Relaxed point defects in MgCa7Cu8N8 (I-4m2)

Each is one defect in a periodic cell, named by the atoms that it adds and removes. Nearby atoms may have rearranged, and its site needn't be the most stable one. Unless it was free, the lattice is the bulk crystal's, which may come from another functional.

One interstitial Ca atom (Ca29Cu32Mg4N32, charge +2), loosely relaxed in r2SCAN:
97
Lattice="-7.3065 -7.3065 0 7.3065 -7.3065 0 0 0 13.265" pbc="T T T"
Ca -0.003 -3.852 0.064
Mg -0.004 -0.896 0.27
Ca -0.002 -12.947 0.613
N -1.757 -7.363 1.488
N 1.748 -7.363 1.484
N -5.68 -7.33 1.468
N 5.673 -7.329 1.469
N -1.745 -11.058 1.601
N 1.74 -11.058 1.601
Cu -5.418 -9.173 1.711
Cu -1.892 -9.183 1.682
Cu 1.888 -9.184 1.684
Cu 5.414 -9.172 1.712
Cu -1.924 -5.535 1.678
Cu 1.919 -5.536 1.678
N -1.868 -3.692 1.709
N 1.864 -3.693 1.71
Cu -5.16 -5.548 1.965
Cu 5.154 -5.547 1.963
Ca -0.001 -7.323 3.246
Ca -0.002 -10.935 3.336
Ca 0 -3.678 3.34
Ca -3.564 -7.381 3.423
Ca 3.564 -7.38 3.422
Ca -3.635 -3.645 3.436
Ca 3.634 -3.644 3.437
Ca -0.001 -0.082 3.367
N -0.001 -12.805 4.939
Cu -5.469 -5.52 4.866
N -0.002 -5.498 4.946
Cu 5.467 -5.519 4.868
Cu -5.476 -9.123 5.018
Cu -1.829 -9.125 5.02
N -0.001 -9.127 4.954
Cu 1.827 -9.126 5.018
Cu 5.474 -9.121 5.016
Cu -1.835 -5.512 4.981
Cu 1.832 -5.513 4.983
N -0.001 -1.854 5.005
N -3.654 -9.228 5.168
N 3.652 -9.229 5.167
N -3.658 -5.391 5.155
N 3.655 -5.391 5.153
Mg -3.65 -10.951 6.648
Ca -0.003 -10.982 6.569
Mg 3.646 -10.952 6.646
Ca -0.004 -7.303 6.626
Ca -0.004 -3.671 6.602
Ca -0.004 -14.596 6.687
Ca -3.702 -7.287 6.705
Ca 3.697 -7.288 6.704
N -1.943 -10.937 8.066
N 1.939 -10.937 8.064
N -1.944 -3.625 8.085
N 1.938 -3.625 8.087
Cu -1.841 -9.11 8.248
Cu 1.838 -9.111 8.246
Cu 1.793 -12.75 8.32
Cu -1.797 -12.75 8.32
N -1.852 -7.277 8.276
N 1.846 -7.278 8.277
Cu -1.831 -5.444 8.256
Cu 1.825 -5.445 8.252
Cu -1.784 -1.812 8.315
Cu 1.778 -1.811 8.311
N -5.531 -7.281 8.373
N 5.523 -7.28 8.373
Ca -0.001 -10.81 9.837
Ca -3.657 -10.928 9.851
Ca 3.656 -10.929 9.851
Ca -3.668 -7.275 9.939
Ca 3.665 -7.274 9.939
Ca -0.002 -7.197 9.902
Ca 0.001 -3.66 9.928
Ca -0.002 -14.559 10.079
Cu -1.823 -12.636 11.488
Cu 1.821 -12.637 11.488
Cu -1.837 -9.03 11.495
Cu 1.833 -9.032 11.495
N -0.001 -12.48 11.607
N -3.656 -9.119 11.59
N 3.653 -9.12 11.589
N -0.002 -8.805 11.63
N -3.665 -5.454 11.595
Cu -1.835 -5.457 11.576
Cu 1.832 -5.457 11.577
N 3.663 -5.453 11.594
Cu -1.831 -1.89 11.578
Cu 1.828 -1.888 11.579
N -0.001 -5.567 11.732
N -0.002 -1.926 11.77
Ca -3.633 -10.961 13.247
Ca 3.627 -10.961 13.247
Ca -0.003 -10.424 13.199
Ca -3.704 -7.299 13.205
Ca 3.697 -7.3 13.204
Mg -0.001 -7.222 13.172

One interstitial Ca atom (Ca29Cu32Mg4N32, charge +1, atomic moments summing to 0.3 μB), loosely relaxed in r2SCAN:
97
Lattice="-7.3065 -7.3065 0 7.3065 -7.3065 0 0 0 13.265" pbc="T T T"
Ca -0.002 -3.858 0.087
Mg -0.002 -0.925 0.298
Ca -0.005 -12.95 0.639
N -1.733 -7.36 1.47
N 1.729 -7.36 1.473
N -5.68 -7.328 1.476
N 5.677 -7.328 1.475
N -1.716 -11.05 1.592
N 1.719 -11.049 1.597
Cu -5.412 -9.175 1.713
Cu -1.895 -9.179 1.671
Cu 1.893 -9.178 1.676
Cu 5.41 -9.175 1.712
Cu -1.988 -5.54 1.685
Cu 1.984 -5.539 1.683
N -1.86 -3.698 1.709
N 1.858 -3.698 1.71
Cu -5.096 -5.539 1.913
Cu 5.09 -5.538 1.917
Ca -0.002 -7.317 3.223
Ca -0.001 -10.929 3.322
Ca -0.001 -3.672 3.322
Ca -3.578 -7.383 3.397
Ca 3.572 -7.381 3.397
Ca -3.643 -3.645 3.427
Ca 3.639 -3.644 3.428
Ca -0.002 -0.084 3.352
N -0.002 -12.803 4.938
Cu -5.469 -5.518 4.884
N -0.003 -5.494 4.945
Cu 5.465 -5.517 4.884
Cu -5.477 -9.123 5.019
Cu -1.831 -9.119 5.017
N -0.002 -9.123 4.959
Cu 1.827 -9.121 5.017
Cu 5.472 -9.119 5.018
Cu -1.838 -5.511 4.979
Cu 1.832 -5.511 4.983
N -0.003 -1.851 5.011
N -3.654 -9.229 5.181
N 3.65 -9.231 5.183
N -3.659 -5.386 5.173
N 3.654 -5.386 5.172
Mg -3.652 -10.951 6.645
Ca -0.005 -10.978 6.567
Mg 3.644 -10.953 6.644
Ca -0.005 -7.299 6.619
Ca -0.006 -3.67 6.598
Ca -0.005 -14.594 6.683
Ca -3.701 -7.286 6.702
Ca 3.693 -7.287 6.702
N -1.944 -10.936 8.068
N 1.938 -10.936 8.067
N -1.945 -3.624 8.087
N 1.937 -3.624 8.089
Cu -1.796 -12.75 8.321
Cu 1.791 -12.75 8.32
Cu -1.84 -9.11 8.253
Cu 1.835 -9.11 8.251
N -1.851 -7.276 8.276
N 1.843 -7.277 8.277
Cu -1.829 -5.444 8.258
Cu 1.822 -5.444 8.253
Cu -1.783 -1.811 8.317
Cu 1.776 -1.81 8.314
N -5.531 -7.279 8.373
N 5.522 -7.28 8.373
Ca 0 -10.815 9.845
Ca -3.658 -10.931 9.856
Ca 3.656 -10.931 9.857
Ca -3.667 -7.276 9.941
Ca 3.664 -7.274 9.941
Ca -0.002 -7.195 9.906
Ca 0.001 -3.661 9.94
Ca -0.002 -14.562 10.087
Cu -1.822 -12.638 11.491
Cu 1.822 -12.639 11.493
Cu -1.833 -9.035 11.49
Cu 1.834 -9.034 11.489
N 0 -12.492 11.612
N -3.654 -9.121 11.582
N 3.655 -9.12 11.582
N 0.001 -8.81 11.619
N -3.663 -5.457 11.584
Cu -1.833 -5.454 11.577
Cu 1.832 -5.455 11.579
N 3.663 -5.457 11.584
Cu -1.829 -1.893 11.575
Cu 1.83 -1.892 11.575
N 0 -5.572 11.735
N 0.001 -1.919 11.762
Ca 0.002 -10.424 13.208
Ca -3.7 -7.305 13.221
Ca 3.697 -7.305 13.222
Mg -0.003 -7.226 13.2
Ca -3.63 -10.961 13.262
Ca 3.629 -10.962 13.262

One interstitial Cu atom (Ca28Cu33Mg4N32, charge +1), loosely relaxed in r2SCAN:
97
Lattice="-7.3065 -7.3065 0 7.3065 -7.3065 0 0 0 13.265" pbc="T T T"
Ca -3.63 -10.976 0.006
Ca 3.647 -10.95 0.016
Ca -0.004 -10.833 0.069
Ca 0.018 -3.807 0.068
Mg 0.447 -0.704 0.239
N 5.763 -7.233 1.328
N -1.642 -7.268 1.468
N 1.797 -7.338 1.5
Cu 1.884 -9.154 1.647
N -5.38 -7.39 1.623
Cu -5.452 -5.528 1.634
Cu -1.773 -1.773 1.559
N 1.822 -10.996 1.68
N -1.856 -10.915 1.74
Cu -1.843 -9.083 1.723
Cu -1.824 -5.452 1.675
Cu 1.899 -5.529 1.708
N 1.841 -3.713 1.707
N -1.851 -3.599 1.708
Cu -1.843 -12.745 1.848
Cu -5.329 -9.215 1.836
Ca 0.031 -10.929 3.344
Ca -7.25 -7.282 3.296
Ca 0.032 -7.298 3.267
Ca -0.005 -3.636 3.341
Ca -3.638 -10.961 3.436
Ca 3.652 -10.95 3.388
Ca -3.598 -7.272 3.375
Ca 3.624 -7.323 3.369
Cu 5.475 -5.515 4.918
N 0.001 -12.775 4.976
Cu -5.467 -9.091 4.978
Cu -1.828 -9.088 5.002
N 0.004 -9.113 4.982
Cu 1.836 -9.094 5.021
Cu 5.481 -9.068 4.983
Cu -5.471 -5.493 5.003
Cu -1.83 -5.485 5.003
N 0.002 -5.465 4.968
Cu 1.835 -5.5 4.99
N 0.004 -1.791 4.971
N 3.661 -9.201 5.137
N -3.649 -9.213 5.176
N -3.651 -5.365 5.161
N 3.659 -5.385 5.168
Ca -0.022 -10.957 6.595
Mg -3.661 -10.945 6.63
Mg 3.653 -10.94 6.637
Ca -0.016 -7.284 6.646
Ca -0.019 -3.63 6.586
Ca -0.022 -14.581 6.675
Ca -3.682 -7.29 6.704
Ca 3.674 -7.278 6.7
N -1.963 -10.937 8.069
N 1.941 -10.942 8.09
N -1.955 -3.629 8.104
N 1.911 -3.629 8.062
Cu 1.817 -9.12 8.243
Cu 1.795 -12.759 8.291
Cu -1.835 -9.118 8.28
N -1.847 -7.284 8.324
N 1.813 -7.288 8.306
Cu -1.826 -5.451 8.282
Cu 1.794 -5.451 8.269
Cu -1.814 -1.813 8.32
Cu 1.765 -1.812 8.294
Cu -1.818 -12.745 8.401
N -5.522 -7.286 8.37
N 5.491 -7.283 8.366
Ca -3.707 -10.887 9.817
Ca 0.034 -10.851 9.896
Ca 3.644 -10.941 9.891
Ca 3.617 -7.318 9.943
Ca -0.041 -3.664 9.935
Ca -3.672 -7.275 9.97
Ca -0.015 -7.292 9.982
Ca 7.296 -7.308 10.064
Cu -1.948 -12.592 11.215
Cu 1.752 -5.429 11.516
N 3.566 -5.431 11.538
Cu 1.746 -12.724 11.637
N -0.115 -12.62 11.609
Cu -1.795 -9.152 11.583
N -3.617 -9.13 11.607
Cu 1.846 -9.123 11.636
N 3.685 -9.119 11.62
N -3.725 -5.456 11.619
Cu -1.881 -5.455 11.615
Cu 1.873 -1.903 11.568
Cu -1.787 -1.855 11.676
N 0.025 -8.983 11.768
N -0.06 -5.61 11.763
N 0.06 -1.902 11.8
Cu -0.913 -13.521 13.071
Ca -3.578 -7.306 13.24
Mg 0.007 -7.302 13.245
Ca 3.644 -7.256 13.182

One interstitial Mg atom (Ca28Cu32Mg5N32, charge +2), loosely relaxed in r2SCAN:
97
Lattice="-7.3065 -7.3065 0 7.3065 -7.3065 0 0 0 13.265" pbc="T T T"
Ca -3.62 -10.947 0.008
Mg 0.029 -7.28 -0.001
Ca 0.015 -3.695 0.027
Ca -3.644 -3.644 0.028
Ca 0.102 -10.89 0.113
Cu -6.188 -6.265 0.402
N -1.632 -7.321 1.446
N 1.732 -7.252 1.52
N 5.473 -7.348 1.457
Cu -1.775 -12.81 1.58
Cu -1.755 -9.148 1.565
Cu -5.427 -9.046 1.6
Cu 1.85 -5.423 1.639
Cu -1.839 -1.849 1.648
N -1.778 -10.976 1.689
Cu 1.891 -9.075 1.738
Cu -1.854 -5.503 1.687
N -1.791 -3.672 1.703
N 1.862 -3.574 1.66
N 1.939 -10.914 1.832
N -5.277 -7.182 1.763
Mg -4.9 -5.394 2.495
Ca -0.013 -0.027 3.248
Ca -3.429 -7.657 3.317
Ca 0.038 -7.286 3.271
Ca 3.662 -7.208 3.346
Ca 0.06 -3.611 3.316
Ca -3.619 -10.982 3.374
Ca -0.01 -10.867 3.367
Ca 3.839 -10.655 3.474
N -3.72 -5.561 4.448
Cu -1.886 -5.489 4.811
N 0.007 -12.777 4.902
N -0.044 -5.447 4.935
Cu -1.826 -12.773 5.012
Cu 1.835 -12.77 4.991
N 0.037 -9.084 5.017
Cu 1.808 -5.462 5.002
N 0.031 -1.783 4.966
Cu -5.444 -9.12 5.059
Cu -1.787 -9.14 5.12
Cu 1.866 -9.032 5.072
Cu 5.518 -9.012 5.084
N 3.645 -5.363 5.14
N -3.617 -9.273 5.184
N 3.693 -9.12 5.291
Ca 0.028 -14.569 6.65
Mg -3.645 -10.944 6.638
Ca 0.034 -10.949 6.602
Ca -3.639 -7.23 6.596
Ca 0.009 -7.237 6.649
Ca -0.021 -3.639 6.58
Ca 3.68 -7.193 6.742
Mg 3.65 -10.668 6.803
N -1.904 -10.923 8.127
N 1.936 -10.903 8.136
N -1.946 -3.599 8.104
N 1.949 -3.619 8.09
Cu -5.459 -9.104 8.226
Cu -1.801 -9.095 8.232
Cu -1.746 -12.734 8.32
Cu 1.85 -12.735 8.267
Cu 1.811 -9.078 8.309
N -5.436 -7.263 8.287
N -1.827 -7.258 8.269
Cu -1.844 -5.425 8.252
Cu 1.822 -5.431 8.282
Cu -1.777 -1.782 8.326
N 1.833 -7.255 8.364
N 5.547 -7.256 8.372
Ca -3.63 -10.942 9.883
Ca 0 -10.884 9.923
Ca -3.617 -7.316 9.923
Ca -3.652 -3.66 9.889
Ca 0.048 -3.67 9.904
Ca -7.229 -7.295 9.985
Ca -0.01 -7.286 9.993
Ca 3.688 -7.273 9.975
Cu -5.421 -5.452 11.537
Cu -1.878 -1.946 11.468
Cu -1.823 -9.171 11.634
Cu 1.805 -9.167 11.574
N -3.664 -9.134 11.588
N 3.623 -9.146 11.594
N -3.596 -5.467 11.587
N 3.738 -5.456 11.611
Cu -1.767 -5.424 11.57
Cu 1.884 -5.446 11.612
N -0.049 -1.865 11.633
Cu 1.807 -1.852 11.637
Cu -1.739 -12.79 11.766
N -0.006 -9.048 11.758
N 0.059 -5.583 11.752
N 0.107 -13.023 12.064
Mg 6.704 -7.672 13.015
Ca -3.529 -7.316 13.195
Ca 3.548 -7.311 13.22

N in place of one Ca atom (Ca27Cu32Mg4N33, charge +1), loosely relaxed in r2SCAN:
96
Lattice="-7.3065 -7.3065 0 7.3065 -7.3065 0 0 0 13.265" pbc="T T T"
Ca 0 -3.665 0.062
N -0.017 -10.366 1.07
N -1.216 -10.954 1.319
N 1.185 -10.953 1.295
Cu -1.498 -12.8 1.43
Cu 1.481 -12.798 1.418
Cu -1.818 -9.117 1.535
Cu 1.8 -9.12 1.504
N -5.577 -7.293 1.515
N -1.747 -7.301 1.516
N 1.75 -7.303 1.521
N 5.579 -7.298 1.509
Cu -5.441 -9.125 1.622
Cu 5.442 -9.128 1.621
Cu -1.911 -5.479 1.631
Cu 1.913 -5.479 1.629
N -1.931 -3.651 1.698
N 1.932 -3.65 1.694
Ca -3.676 -7.296 3.308
Ca 0.003 -7.308 3.257
Ca 3.679 -7.301 3.306
Ca 0.004 -3.66 3.314
Ca 0.002 -0.03 3.29
Ca -3.654 -10.956 3.421
Ca -3.643 -3.651 3.428
Ca 0.006 -11.023 3.49
N 0.001 -5.493 4.939
N 0.001 -12.819 5.035
Cu -1.83 -9.154 4.952
Cu 1.833 -9.154 4.96
Cu -5.474 -9.126 4.994
N 0.001 -9.141 4.978
Cu 5.477 -9.127 4.997
Cu -5.473 -5.489 5.029
Cu -1.83 -5.504 4.992
Cu 1.832 -5.505 4.99
Cu 5.475 -5.488 5.025
N 0.001 -1.846 4.959
N -3.65 -9.234 5.127
N 3.653 -9.234 5.129
N -3.653 -5.396 5.119
N 3.655 -5.395 5.114
Ca 0 -3.669 6.602
Mg -3.645 -10.965 6.667
Ca -0.001 -10.961 6.704
Ca -3.649 -7.321 6.69
Ca 0 -7.316 6.652
Ca 3.653 -7.318 6.69
Mg -3.661 -3.66 6.671
Ca 0 -0.026 6.675
N -1.96 -10.964 8.132
N 1.959 -10.964 8.136
N -1.941 -3.658 8.095
N 1.942 -3.659 8.095
Cu -1.813 -12.783 8.297
Cu 1.816 -12.784 8.293
Cu -1.809 -9.146 8.311
Cu 1.811 -9.145 8.306
N -5.476 -7.315 8.315
N -1.825 -7.309 8.303
N 1.828 -7.309 8.301
N 5.479 -7.315 8.315
Cu -1.82 -5.476 8.268
Cu 1.822 -5.476 8.264
Cu -1.817 -1.842 8.275
Cu 1.818 -1.842 8.273
Ca -3.653 -3.66 9.898
Ca 3.657 -3.661 9.895
Ca -3.653 -7.303 9.975
Ca 3.657 -7.305 9.974
Ca 0.003 -7.246 9.97
Ca 0.002 -3.666 9.965
Ca 0.001 -0.06 9.979
Ca 0.004 -10.966 10.223
N -3.646 -9.151 11.617
N 3.644 -9.152 11.617
N -3.67 -5.462 11.628
N 3.666 -5.463 11.625
Cu 1.831 -1.88 11.65
N -0.002 -13.046 11.699
Cu -1.794 -12.805 11.723
Cu 1.79 -12.807 11.729
Cu -1.803 -9.09 11.663
Cu 1.802 -9.088 11.673
N -0.001 -8.902 11.659
Cu -1.832 -5.446 11.669
Cu 1.829 -5.448 11.669
Cu -1.831 -1.882 11.652
N -0.002 -5.525 11.797
N -0.001 -1.818 11.767
Ca -3.536 -10.955 13.227
Ca 3.535 -10.956 13.231
Ca -3.669 -7.305 13.221
Mg -0.007 -7.318 13.195
Ca 3.667 -7.304 13.219
Mg -0.005 -0.084 13.178

N in place of one Ca atom (Ca27Cu32Mg4N33, charge -1), loosely relaxed in r2SCAN:
96
Lattice="-7.3065 -7.3065 0 7.3065 -7.3065 0 0 0 13.265" pbc="T T T"
Mg 0.013 -7.247 0.066
Ca 0.008 -3.691 0.058
Mg 0.004 -0.087 0.073
N -5.575 -7.32 1.536
N -1.721 -7.299 1.539
N 1.738 -7.299 1.538
N 5.583 -7.322 1.53
Cu -1.822 -9.134 1.62
Cu 1.837 -9.132 1.63
Cu -5.466 -5.488 1.647
Cu 5.474 -5.492 1.647
N -1.811 -10.967 1.658
N 1.823 -10.964 1.662
Cu -5.455 -9.135 1.662
Cu 5.468 -9.137 1.677
Cu -1.842 -5.485 1.689
Cu 1.858 -5.487 1.691
N -1.831 -3.658 1.703
N 1.852 -3.658 1.691
Ca 0.002 -14.605 3.282
Ca -3.622 -10.946 3.323
Ca 0.002 -10.946 3.313
Ca 3.642 -10.941 3.346
Ca -3.642 -7.303 3.299
Ca 0.005 -7.329 3.294
Ca 3.658 -7.312 3.309
Ca 0.011 -3.651 3.317
Cu -1.824 -5.498 4.941
Cu 1.833 -5.509 4.941
N 0.002 -12.777 5.001
N -3.667 -9.177 5.048
N 0 -9.152 5.03
Cu -5.484 -9.089 4.958
Cu 1.833 -9.108 5.037
Cu 5.479 -9.106 4.962
Cu -5.475 -5.49 4.96
N 0.006 -5.476 4.976
Cu 5.48 -5.491 4.981
N -0.001 -1.833 4.969
N 3.665 -9.2 5.106
Cu -1.829 -9.098 5.058
N -3.643 -5.365 5.069
N 3.651 -5.388 5.089
Mg 3.475 -3.634 6.426
Ca -3.711 -7.206 6.647
Ca 0.03 -3.656 6.609
Mg -3.581 -3.642 6.57
Ca 0.047 -10.995 6.699
Ca 0.023 -7.271 6.67
Ca 3.683 -7.301 6.684
Ca 0.018 -0.035 6.655
N -2.216 -10.674 7.731
N 2.098 -10.973 7.903
Cu -2.109 -8.921 8.06
N -1.871 -3.667 8.097
N 2.023 -3.676 8.072
Cu 1.881 -9.172 8.2
Cu 1.819 -12.764 8.263
Cu -5.422 -9.157 8.286
N 5.48 -7.413 8.312
N -5.483 -7.316 8.347
N 1.829 -7.325 8.346
Cu 1.866 -5.488 8.313
Cu -1.81 -5.443 8.322
N -1.761 -7.229 8.415
Cu -1.771 -1.896 8.352
Cu -1.508 -12.994 8.527
N -1.532 -11.227 8.704
Ca 3.544 -10.968 9.887
Ca -3.553 -10.925 9.959
Ca 3.655 -7.353 9.972
Ca -3.655 -7.29 9.985
Ca 0.02 -3.688 9.98
Ca -7.221 -7.358 10.103
Ca 0.03 -7.424 10.067
N 3.65 -9.152 11.606
N -3.625 -9.129 11.616
Cu 5.534 -5.554 11.625
N -3.661 -5.479 11.602
Cu -1.819 -5.458 11.61
Cu 1.842 -5.464 11.582
N 3.679 -5.488 11.584
Cu -1.82 -1.897 11.624
Cu 1.848 -1.891 11.648
Cu -1.779 -9.093 11.733
Cu 1.805 -9.129 11.713
Cu -5.51 -5.534 11.671
N 0.013 -5.545 11.741
N 0.015 -1.841 11.783
N 0.01 -13.098 11.968
N 0.016 -8.889 12.01
Ca 0.005 -10.995 13.191
Ca -3.649 -7.302 13.249
Ca 3.664 -7.311 13.236
Ca -3.648 -3.666 13.256
Ca 3.67 -3.676 13.254

N in place of one Ca atom (Ca27Cu32Mg4N33, charge -3), relaxed in r2SCAN:
96
Lattice="-7.3065 -7.3065 0 7.3065 -7.3065 0 0 0 13.265" pbc="T T T"
Ca -3.649 -10.873 0.031
Ca 3.657 -7.363 0.004
Mg 0.023 -7.226 0.043
Ca 0.021 -3.628 0.023
Mg 0.033 -0.096 0.08
N -1.705 -7.28 1.508
Cu -1.801 -12.776 1.573
Cu -1.806 -9.106 1.625
N -5.537 -7.312 1.564
N 1.733 -7.292 1.552
N 5.596 -7.312 1.565
Cu -5.451 -5.477 1.628
Cu -1.821 -5.469 1.643
N -1.795 -10.938 1.686
N 1.844 -10.948 1.672
Cu -5.454 -9.123 1.699
Cu 1.846 -9.118 1.674
Cu 1.846 -5.473 1.667
N -1.818 -3.646 1.672
N 1.836 -3.643 1.713
Cu -1.822 -1.821 1.665
Ca 0.012 -14.568 3.284
Ca -3.607 -10.949 3.34
Ca 0.01 -10.948 3.321
Ca -3.63 -7.289 3.311
Ca 0.006 -7.301 3.283
Ca 3.691 -7.274 3.313
Ca 0.004 -3.652 3.32
Ca -3.644 -3.648 3.337
Cu -5.468 -9.098 4.936
N 0.013 -1.813 4.928
N 0.025 -12.75 4.962
N -3.655 -9.171 5.048
Cu -1.819 -9.095 5.017
N 0.015 -9.118 4.97
Cu 1.845 -9.103 4.959
Cu 5.491 -9.108 4.958
Cu -5.45 -5.473 4.997
Cu -1.812 -5.485 4.982
N 0.011 -5.473 4.971
Cu 1.836 -5.49 4.967
N 3.652 -5.387 5.045
Cu -1.813 -12.769 5.059
N 3.672 -9.21 5.061
N -3.624 -5.38 5.1
Mg 3.551 -3.62 6.538
Ca -7.22 -7.302 6.617
Ca 3.605 -7.31 6.635
Mg -3.558 -3.633 6.576
Ca 0.025 -3.629 6.598
Ca 0.061 -10.935 6.68
Ca -3.645 -7.287 6.685
Ca 0.02 -7.291 6.671
N -2.069 -10.917 7.693
N 2.143 -10.928 7.894
N 5.513 -7.337 7.964
Cu -1.838 -12.751 8.09
Cu -1.849 -9.148 8.113
N -1.864 -3.654 8.126
N 1.929 -3.626 8.095
Cu 1.885 -9.142 8.24
Cu -5.41 -5.417 8.208
Cu -5.461 -9.106 8.333
N -1.796 -7.312 8.331
N 1.809 -7.293 8.344
Cu -1.787 -5.473 8.311
Cu 1.831 -5.449 8.313
Cu -1.778 -1.822 8.262
N -5.477 -7.26 8.353
Ca -3.36 -11.02 9.847
Ca 3.584 -10.937 9.854
N 5.358 -5.586 9.948
Ca 0.047 -3.607 9.944
Ca -0.078 -14.319 10.033
Ca 0.015 -7.379 10.031
Ca -3.637 -7.293 9.956
Ca 3.727 -7.232 9.958
Cu -5.453 -9.125 11.56
N -3.61 -9.111 11.588
N 3.666 -9.141 11.587
N -3.66 -5.45 11.58
Cu -1.822 -5.429 11.587
Cu 1.834 -5.422 11.643
Cu -1.8 -1.839 11.568
Cu -1.767 -9.072 11.69
Cu 1.818 -9.091 11.65
N 0.002 -5.494 11.721
Cu -1.8 -12.785 11.806
Cu 1.806 -12.796 11.767
N 0.025 -1.75 11.758
N 0.031 -8.837 11.974
N 3.621 -5.454 11.951
N 0.037 -13.022 12.182
Ca 0.024 -10.905 13.212
Ca 3.667 -10.941 13.242
Ca -3.64 -7.291 13.218

N in place of one Ca atom (Ca27Cu32Mg4N33, charge -2, atomic moments summing to 0.7 μB), loosely relaxed in r2SCAN:
96
Lattice="-7.3065 -7.3065 0 7.3065 -7.3065 0 0 0 13.265" pbc="T T T"
Ca -3.647 -3.667 0
Ca 0.009 -3.688 0.049
Mg 0.016 -7.249 0.059
Mg 0.012 -0.083 0.073
N -5.57 -7.32 1.538
N -1.719 -7.3 1.528
N 1.74 -7.299 1.533
N 5.587 -7.322 1.532
Cu -1.814 -9.132 1.616
Cu 1.834 -9.13 1.628
Cu -5.468 -5.489 1.648
Cu 5.482 -5.493 1.646
N -1.803 -10.966 1.665
N 1.815 -10.963 1.668
Cu -5.452 -9.135 1.661
Cu 5.473 -9.137 1.671
Cu -1.84 -5.486 1.674
Cu 1.858 -5.486 1.679
N -1.828 -3.658 1.705
N 1.852 -3.658 1.692
Ca 0.002 -14.591 3.286
Ca -3.614 -10.946 3.325
Ca 0.001 -10.945 3.34
Ca 3.636 -10.943 3.344
Ca -3.639 -7.308 3.307
Ca 0 -7.334 3.289
Ca 3.657 -7.312 3.318
Ca 0.01 -3.652 3.325
Cu -1.829 -5.503 4.949
Cu 1.828 -5.514 4.948
N -0.007 -12.777 5.009
N -3.676 -9.181 5.045
Cu -5.489 -9.081 4.957
N -0.001 -9.138 5.012
Cu 1.83 -9.105 5.028
Cu 5.474 -9.101 4.96
Cu -5.483 -5.486 4.982
N 0 -5.485 4.961
Cu 5.472 -5.492 4.989
N -0.007 -1.817 4.957
N 3.662 -9.203 5.102
Cu -1.837 -9.09 5.056
N -3.649 -5.372 5.069
N 3.643 -5.384 5.091
Mg 3.467 -3.627 6.468
Ca 0.004 -3.655 6.591
Mg -3.586 -3.645 6.572
Ca 0.008 -10.982 6.744
Ca 0.017 -7.278 6.685
Ca 3.676 -7.298 6.695
Ca -3.703 -7.219 6.669
Ca 0.007 -0.025 6.678
N -2.208 -10.665 7.651
N 2.114 -10.977 7.888
Cu -2.054 -8.918 8.034
N -1.882 -3.669 8.095
N 1.941 -3.684 8.067
Cu 1.885 -9.18 8.199
Cu 1.819 -12.762 8.26
Cu -5.436 -9.158 8.291
N 5.462 -7.43 8.309
Cu 1.838 -5.497 8.312
Cu -1.809 -5.44 8.323
N -5.491 -7.315 8.356
N 1.827 -7.337 8.352
N -1.738 -7.218 8.44
Cu -1.776 -1.904 8.352
Cu -1.544 -12.997 8.529
N -1.505 -11.227 8.712
Ca 3.546 -10.973 9.866
Ca -3.507 -10.927 9.875
Ca -3.643 -7.292 9.978
Ca 3.656 -7.348 9.976
Ca 0.032 -3.688 9.961
Ca 0.035 -7.433 10.067
Ca -7.23 -7.333 10.099
N 3.655 -9.162 11.614
N -3.616 -9.143 11.608
Cu 5.54 -5.556 11.637
N -3.654 -5.473 11.609
Cu -1.812 -5.45 11.612
Cu 1.851 -5.462 11.589
N 3.687 -5.476 11.592
Cu -1.812 -1.896 11.623
Cu 1.855 -1.898 11.64
Cu -1.772 -9.099 11.736
Cu 1.81 -9.13 11.72
Cu -5.502 -5.53 11.685
N 0.02 -5.546 11.75
N 0.022 -1.836 11.781
N 0.019 -13.1 11.995
N 0.022 -8.887 12.024
Ca 0.005 -10.997 13.184
Ca -3.646 -7.307 13.232
Ca 3.672 -7.31 13.226
Ca -3.626 -10.981 13.252
